Relaxed surfaces of LaYTiO5 (P21/m)

Miller indices refer to the conventional cell with roughly a = 6.1 Å, b = 3.8 Å, c = 9.9 Å, beta = 93.4°. A slab's termination, or an adsorbate's site, needn't be the most stable one. Unless it was free, the lattice is the bulk crystal's, which may come from another functional.

A (001) slab (4 La, 20 O, 4 Ti and 4 Y atoms), relaxed in r2SCAN:
32
Lattice="3.7944 0 0 0 6.0818 0 0 0 33.7193" pbc="T T F"
O 2.846 4.008 7.961
O 2.846 1.105 8.258
La 0.949 2.732 8.501
Ti 2.846 5.569 9.015
O 0.949 5.135 9.345
O 0.949 2.648 10.844
O 2.846 5.848 10.907
Y 0.949 4.775 11.67
Y 2.846 1.752 12.052
O 0.949 0.686 12.821
O 2.846 3.859 12.867
O 2.846 1.383 14.402
Ti 0.949 0.908 14.696
La 2.846 3.774 15.294
O 0.949 5.361 15.398
O 0.949 2.392 15.904
O 2.846 3.69 17.815
O 2.846 0.721 18.321
La 0.949 2.308 18.425
Ti 2.846 5.173 19.023
O 0.949 4.699 19.318
O 0.949 2.223 20.852
O 2.846 5.396 20.898
Y 0.949 4.329 21.667
Y 2.846 1.307 22.049
O 0.949 0.233 22.812
O 2.846 3.434 22.875
O 2.846 0.947 24.374
Ti 0.949 0.513 24.704
La 2.846 3.35 25.219
O 0.949 4.977 25.461
O 0.949 2.074 25.759
